Relaxed structures: NiSn with Co on 3 of 10 Ni sites and Pb on 5 of 10 Sn sites

The cell and atoms relaxed within their starting symmetry. The learned potential PET-MAD chose the sites of any additives.

The crystal (Co3Ni7Pb5Sn5), relaxed in r2SCAN:
20
Lattice="6.4598 0.0004 0.0888 0.0004 7.0415 0.0016 -0.1535 -3.519 7.8968" pbc="T T T"
Ni 0 0.007 0.001
Co 3.244 3.537 0.08
Sn 2.249 1.141 0.799
Sn 5.493 2.321 0.882
Co 1.347 3.5 1.514
Ni 4.448 0.007 1.595
Sn 3.541 4.701 2.429
Pb 0.276 5.876 2.367
Ni 2.514 -0.028 3.142
Ni 5.752 3.52 3.157
Pb 4.75 1.185 4.005
Pb 1.543 2.338 3.963
Ni 0.512 0.029 4.82
Ni 3.785 3.528 4.793
Pb 6.025 -2.362 5.617
Pb 2.768 -1.173 5.557
Ni 1.854 3.472 6.396
Co 5.003 0.042 6.498
Sn 0.824 1.203 7.13
Sn 4.063 2.385 7.185
